Relaxed structures from a DFT study of CH3CO adsorbed on Mo(111)

They can include metastable forms and reference structures, such as a clean host or a free molecule. Learned potentials proposed many of the starting structures, and made any amorphous part.

A slab (C2H3Mo84O), relaxed in rev-vdW-DF2 with the first 42 atoms held:
90
Lattice="11.7814 0 0 -5.8907 10.203 0 0 0 27.5" pbc="T T F"
Mo 9.257 0.486 6
Mo 1.683 1.943 6
Mo 5.891 3.401 6
Mo -1.683 4.859 6
Mo 2.525 6.316 6
Mo 6.732 7.774 6
Mo -0.841 9.231 6
Mo 6.732 0.972 6.909
Mo -0.841 2.429 6.909
Mo 3.366 3.887 6.909
Mo 7.574 5.344 6.909
Mo 0 6.802 6.909
Mo 4.208 8.26 6.909
Mo -3.366 9.717 6.909
Mo 0 0 7.818
Mo 4.208 1.458 7.818
Mo 8.415 2.915 7.818
Mo 0.842 4.373 7.818
Mo 5.049 5.83 7.818
Mo -2.525 7.288 7.818
Mo 1.683 8.745 7.818
Mo 9.257 0.486 8.727
Mo 1.683 1.943 8.727
Mo 5.891 3.401 8.727
Mo -1.683 4.859 8.727
Mo 2.525 6.316 8.727
Mo 6.732 7.774 8.727
Mo -0.841 9.231 8.727
Mo 6.732 0.972 9.636
Mo -0.841 2.429 9.636
Mo 3.366 3.887 9.636
Mo 7.574 5.344 9.636
Mo 0 6.802 9.636
Mo 4.208 8.26 9.636
Mo -3.366 9.717 9.636
Mo 0 0 10.545
Mo 4.208 1.458 10.545
Mo 8.415 2.915 10.545
Mo 0.842 4.373 10.545
Mo 5.049 5.83 10.545
Mo -2.525 7.288 10.545
Mo 1.683 8.745 10.545
Mo 9.258 0.487 11.464
Mo 1.682 1.945 11.465
Mo 5.89 3.399 11.465
Mo -1.683 4.86 11.469
Mo 2.523 6.318 11.461
Mo 6.731 7.776 11.466
Mo -0.842 9.23 11.469
Mo 6.733 0.962 12.405
Mo -0.836 2.43 12.406
Mo 3.361 3.88 12.39
Mo 7.572 5.341 12.399
Mo -0.01 6.8 12.373
Mo 4.2 8.26 12.391
Mo -3.367 9.709 12.395
Mo 11.777 0 13.291
Mo 4.208 1.462 13.294
Mo 8.411 2.906 13.297
Mo 0.828 4.388 13.296
Mo 5.047 5.827 13.29
Mo -2.511 7.28 13.303
Mo 1.671 8.734 13.297
Mo 2.521 6.315 14.21
Mo 9.251 0.491 14.264
Mo 1.673 1.946 14.277
Mo 5.89 3.398 14.278
Mo -1.688 4.841 14.26
Mo 6.725 7.776 14.287
Mo -0.831 9.235 14.254
Mo 6.728 0.959 15.034
Mo -0.827 2.438 15.034
Mo 3.336 3.897 15.016
Mo 7.573 5.337 15.025
Mo 4.178 8.256 15.02
Mo -3.358 9.722 15.015
Mo -0.014 6.803 15.083
Mo 4.19 1.456 15.742
Mo 8.396 2.903 15.745
Mo 5.039 5.831 15.735
Mo 5.877 10.2 15.739
Mo 0.896 4.401 15.812
Mo -2.611 7.303 15.756
Mo 1.707 8.676 15.849
O 0.601 5.987 17.136
C 0.788 7.317 17.198
C 0.175 7.933 18.432
H 0.222 9.034 18.403
H -0.886 7.636 18.543
H 0.716 7.58 19.328

A slab (C2H3Mo84O), relaxed in rev-vdW-DF2 with the first 42 atoms held:
90
Lattice="11.7814 0 0 -5.8907 10.203 0 0 0 27.5" pbc="T T F"
Mo 9.257 0.486 6
Mo 1.683 1.943 6
Mo 5.891 3.401 6
Mo -1.683 4.859 6
Mo 2.525 6.316 6
Mo 6.732 7.774 6
Mo -0.841 9.231 6
Mo 6.732 0.972 6.909
Mo -0.841 2.429 6.909
Mo 3.366 3.887 6.909
Mo 7.574 5.344 6.909
Mo 0 6.802 6.909
Mo 4.208 8.26 6.909
Mo -3.366 9.717 6.909
Mo 0 0 7.818
Mo 4.208 1.458 7.818
Mo 8.415 2.915 7.818
Mo 0.842 4.373 7.818
Mo 5.049 5.83 7.818
Mo -2.525 7.288 7.818
Mo 1.683 8.745 7.818
Mo 9.257 0.486 8.727
Mo 1.683 1.943 8.727
Mo 5.891 3.401 8.727
Mo -1.683 4.859 8.727
Mo 2.525 6.316 8.727
Mo 6.732 7.774 8.727
Mo -0.841 9.231 8.727
Mo 6.732 0.972 9.636
Mo -0.841 2.429 9.636
Mo 3.366 3.887 9.636
Mo 7.574 5.344 9.636
Mo 0 6.802 9.636
Mo 4.208 8.26 9.636
Mo -3.366 9.717 9.636
Mo 0 0 10.545
Mo 4.208 1.458 10.545
Mo 8.415 2.915 10.545
Mo 0.842 4.373 10.545
Mo 5.049 5.83 10.545
Mo -2.525 7.288 10.545
Mo 1.683 8.745 10.545
Mo 9.257 0.485 11.466
Mo 1.688 1.946 11.464
Mo 5.892 3.401 11.466
Mo -1.686 4.858 11.47
Mo 2.523 6.317 11.468
Mo 6.732 7.771 11.47
Mo -0.843 9.234 11.464
Mo -3.36 9.715 12.329
Mo 6.728 0.968 12.4
Mo -0.841 2.413 12.399
Mo 3.363 3.879 12.398
Mo 7.574 5.341 12.397
Mo -0.006 6.797 12.4
Mo 4.207 8.26 12.402
Mo 4.2 1.45 13.301
Mo 8.413 2.911 13.291
Mo 0.827 4.369 13.294
Mo 5.034 5.83 13.293
Mo -2.539 7.313 13.297
Mo 1.681 8.741 13.296
Mo -5.874 10.187 13.271
Mo 6.702 7.789 14.25
Mo 9.276 0.473 14.284
Mo 1.665 1.916 14.254
Mo 5.876 3.396 14.281
Mo -1.702 4.869 14.289
Mo 2.507 6.307 14.287
Mo -0.844 9.23 14.273
Mo 6.719 0.97 15.025
Mo -0.848 2.391 15.023
Mo 3.349 3.869 15.021
Mo 7.553 5.353 15.017
Mo -0.018 6.804 15.035
Mo 4.209 8.268 15.036
Mo -3.365 9.747 15.076
Mo 8.402 2.912 15.735
Mo 0.817 4.363 15.733
Mo 5.034 5.808 15.741
Mo 1.678 8.744 15.742
Mo 4.205 1.481 15.777
Mo -2.511 7.206 15.771
Mo 11.755 0.008 15.883
C -3.848 9.73 17.156
O 0.991 0.153 17.638
H -2.242 8.373 17.805
C -3.197 8.814 18.17
H -3.898 8.02 18.482
H -2.927 9.387 19.074

A slab (C2H3Mo84O), relaxed in rev-vdW-DF2 with the first 42 atoms held:
90
Lattice="11.7814 0 0 -5.8907 10.203 0 0 0 27.5" pbc="T T F"
Mo 9.257 0.486 6
Mo 1.683 1.943 6
Mo 5.891 3.401 6
Mo -1.683 4.859 6
Mo 2.525 6.316 6
Mo 6.732 7.774 6
Mo -0.841 9.231 6
Mo 6.732 0.972 6.909
Mo -0.841 2.429 6.909
Mo 3.366 3.887 6.909
Mo 7.574 5.344 6.909
Mo 0 6.802 6.909
Mo 4.208 8.26 6.909
Mo -3.366 9.717 6.909
Mo 0 0 7.818
Mo 4.208 1.458 7.818
Mo 8.415 2.915 7.818
Mo 0.842 4.373 7.818
Mo 5.049 5.83 7.818
Mo -2.525 7.288 7.818
Mo 1.683 8.745 7.818
Mo 9.257 0.486 8.727
Mo 1.683 1.943 8.727
Mo 5.891 3.401 8.727
Mo -1.683 4.859 8.727
Mo 2.525 6.316 8.727
Mo 6.732 7.774 8.727
Mo -0.841 9.231 8.727
Mo 6.732 0.972 9.636
Mo -0.841 2.429 9.636
Mo 3.366 3.887 9.636
Mo 7.574 5.344 9.636
Mo 0 6.802 9.636
Mo 4.208 8.26 9.636
Mo -3.366 9.717 9.636
Mo 0 0 10.545
Mo 4.208 1.458 10.545
Mo 8.415 2.915 10.545
Mo 0.842 4.373 10.545
Mo 5.049 5.83 10.545
Mo -2.525 7.288 10.545
Mo 1.683 8.745 10.545
Mo 9.255 0.489 11.468
Mo 1.682 1.94 11.471
Mo 5.886 3.401 11.466
Mo -1.681 4.862 11.462
Mo 2.523 6.315 11.464
Mo 6.731 7.773 11.465
Mo -0.839 9.231 11.47
Mo 7.565 5.342 12.325
Mo 6.737 0.972 12.407
Mo -0.847 2.422 12.396
Mo 3.369 3.878 12.401
Mo -0.004 6.801 12.395
Mo 4.205 8.25 12.397
Mo -3.364 9.704 12.402
Mo 11.778 0.002 13.293
Mo 4.207 1.444 13.302
Mo 8.398 2.945 13.275
Mo 0.841 4.365 13.292
Mo 5.047 5.824 13.296
Mo -2.539 7.272 13.3
Mo 1.676 8.745 13.292
Mo -1.69 4.837 14.226
Mo 9.237 0.496 14.278
Mo 1.686 1.931 14.287
Mo 5.906 3.385 14.273
Mo 2.522 6.306 14.283
Mo 6.73 7.771 14.263
Mo -0.852 9.21 14.285
Mo 6.752 0.985 15.036
Mo -0.878 2.437 15.022
Mo 3.375 3.878 15.025
Mo 7.534 5.393 15.044
Mo -0.02 6.786 15.024
Mo 4.207 8.251 15.02
Mo -3.366 9.695 15.045
Mo 4.199 1.444 15.747
Mo 0.846 4.377 15.738
Mo 1.67 8.735 15.739
Mo 5.875 10.195 15.733
Mo 5.004 5.837 15.767
Mo -2.496 7.282 15.827
Mo 8.46 2.935 15.85
C 8.112 5.399 17.08
O 8.435 4.189 17.491
H -3.552 7.507 17.789
C -3.648 6.451 18.166
H 7.151 6.481 18.672
H -2.868 6.243 18.916

A slab (C2H3Mo84O), relaxed in rev-vdW-DF2 with the first 42 atoms held:
90
Lattice="11.7814 0 0 -5.8907 10.203 0 0 0 27.5" pbc="T T F"
Mo 9.257 0.486 6
Mo 1.683 1.943 6
Mo 5.891 3.401 6
Mo -1.683 4.859 6
Mo 2.525 6.316 6
Mo 6.732 7.774 6
Mo -0.841 9.231 6
Mo 6.732 0.972 6.909
Mo -0.841 2.429 6.909
Mo 3.366 3.887 6.909
Mo 7.574 5.344 6.909
Mo 0 6.802 6.909
Mo 4.208 8.26 6.909
Mo -3.366 9.717 6.909
Mo 0 0 7.818
Mo 4.208 1.458 7.818
Mo 8.415 2.915 7.818
Mo 0.842 4.373 7.818
Mo 5.049 5.83 7.818
Mo -2.525 7.288 7.818
Mo 1.683 8.745 7.818
Mo 9.257 0.486 8.727
Mo 1.683 1.943 8.727
Mo 5.891 3.401 8.727
Mo -1.683 4.859 8.727
Mo 2.525 6.316 8.727
Mo 6.732 7.774 8.727
Mo -0.841 9.231 8.727
Mo 6.732 0.972 9.636
Mo -0.841 2.429 9.636
Mo 3.366 3.887 9.636
Mo 7.574 5.344 9.636
Mo 0 6.802 9.636
Mo 4.208 8.26 9.636
Mo -3.366 9.717 9.636
Mo 0 0 10.545
Mo 4.208 1.458 10.545
Mo 8.415 2.915 10.545
Mo 0.842 4.373 10.545
Mo 5.049 5.83 10.545
Mo -2.525 7.288 10.545
Mo 1.683 8.745 10.545
Mo 9.256 0.489 11.468
Mo 1.685 1.941 11.468
Mo 5.889 3.403 11.467
Mo -1.681 4.856 11.467
Mo 2.525 6.318 11.465
Mo 6.727 7.773 11.464
Mo -0.839 9.23 11.468
Mo 7.564 5.337 12.328
Mo 6.734 0.972 12.399
Mo -0.844 2.425 12.398
Mo 3.368 3.883 12.404
Mo -0.004 6.803 12.401
Mo 4.207 8.253 12.398
Mo -3.365 9.701 12.4
Mo 0.001 0.002 13.292
Mo 4.2 1.451 13.294
Mo 8.401 2.94 13.296
Mo 0.844 4.375 13.294
Mo 5.052 5.827 13.305
Mo -2.537 7.26 13.27
Mo 1.678 8.744 13.293
Mo -1.681 4.882 14.245
Mo 9.251 0.493 14.285
Mo 1.678 1.947 14.29
Mo 5.88 3.399 14.277
Mo 2.533 6.311 14.28
Mo 6.747 7.761 14.254
Mo -0.862 9.205 14.286
Mo 6.732 0.976 15.023
Mo -0.853 2.443 15.021
Mo 3.372 3.889 15.035
Mo -0.016 6.804 15.031
Mo 4.214 8.254 15.021
Mo -3.355 9.683 15.026
Mo 7.546 5.357 15.077
Mo 11.77 0.001 15.733
Mo 4.202 1.446 15.736
Mo 0.847 4.365 15.742
Mo 1.679 8.746 15.739
Mo 8.441 2.842 15.773
Mo 5.025 5.844 15.779
Mo -2.534 7.306 15.879
C 7.917 5.644 17.157
O -3.423 6.787 17.635
H 7.484 3.589 17.812
C 7.962 4.526 18.176
H 9.003 4.332 18.494
H 7.393 4.814 19.078

A slab (C2H3Mo84O), relaxed in rev-vdW-DF2 with the first 42 atoms held:
90
Lattice="11.7814 0 0 -5.8907 10.203 0 0 0 27.5" pbc="T T F"
Mo 9.257 0.486 6
Mo 1.683 1.943 6
Mo 5.891 3.401 6
Mo -1.683 4.859 6
Mo 2.525 6.316 6
Mo 6.732 7.774 6
Mo -0.841 9.231 6
Mo 6.732 0.972 6.909
Mo -0.841 2.429 6.909
Mo 3.366 3.887 6.909
Mo 7.574 5.344 6.909
Mo 0 6.802 6.909
Mo 4.208 8.26 6.909
Mo -3.366 9.717 6.909
Mo 0 0 7.818
Mo 4.208 1.458 7.818
Mo 8.415 2.915 7.818
Mo 0.842 4.373 7.818
Mo 5.049 5.83 7.818
Mo -2.525 7.288 7.818
Mo 1.683 8.745 7.818
Mo 9.257 0.486 8.727
Mo 1.683 1.943 8.727
Mo 5.891 3.401 8.727
Mo -1.683 4.859 8.727
Mo 2.525 6.316 8.727
Mo 6.732 7.774 8.727
Mo -0.841 9.231 8.727
Mo 6.732 0.972 9.636
Mo -0.841 2.429 9.636
Mo 3.366 3.887 9.636
Mo 7.574 5.344 9.636
Mo 0 6.802 9.636
Mo 4.208 8.26 9.636
Mo -3.366 9.717 9.636
Mo 0 0 10.545
Mo 4.208 1.458 10.545
Mo 8.415 2.915 10.545
Mo 0.842 4.373 10.545
Mo 5.049 5.83 10.545
Mo -2.525 7.288 10.545
Mo 1.683 8.745 10.545
Mo 9.257 0.485 11.464
Mo 1.685 1.949 11.469
Mo 5.892 3.402 11.464
Mo -1.681 4.856 11.465
Mo 2.525 6.319 11.468
Mo 6.728 7.775 11.463
Mo -0.842 9.23 11.468
Mo 7.572 5.336 12.326
Mo 6.733 0.969 12.397
Mo -0.842 2.43 12.402
Mo 3.369 3.891 12.403
Mo -0.009 6.801 12.406
Mo 4.205 8.251 12.394
Mo -3.363 9.709 12.396
Mo -0.004 0.006 13.291
Mo 4.196 1.458 13.291
Mo 8.414 2.919 13.292
Mo 0.846 4.382 13.303
Mo 5.062 5.828 13.302
Mo -2.55 7.26 13.276
Mo 1.68 8.742 13.292
Mo 6.737 7.779 14.227
Mo 9.254 0.492 14.285
Mo 1.677 1.955 14.287
Mo 5.877 3.403 14.265
Mo -1.692 4.884 14.273
Mo 2.536 6.322 14.287
Mo -0.854 9.21 14.278
Mo 6.723 0.976 15.017
Mo -0.852 2.445 15.025
Mo 3.373 3.898 15.049
Mo 7.536 5.282 15.045
Mo -0.034 6.813 15.036
Mo 4.216 8.252 15.027
Mo -3.368 9.683 15.018
Mo 11.759 0.002 15.736
Mo 4.204 1.449 15.731
Mo 0.843 4.376 15.747
Mo 1.679 8.742 15.739
Mo 8.414 2.87 15.762
Mo 5.025 5.87 15.832
Mo -2.585 7.32 15.849
C 7.213 5.801 17.07
O -3.691 6.699 17.476
H 5.326 4.849 17.782
C 6.292 5.293 18.158
H 6.751 4.422 18.659
H 6.084 6.071 18.909
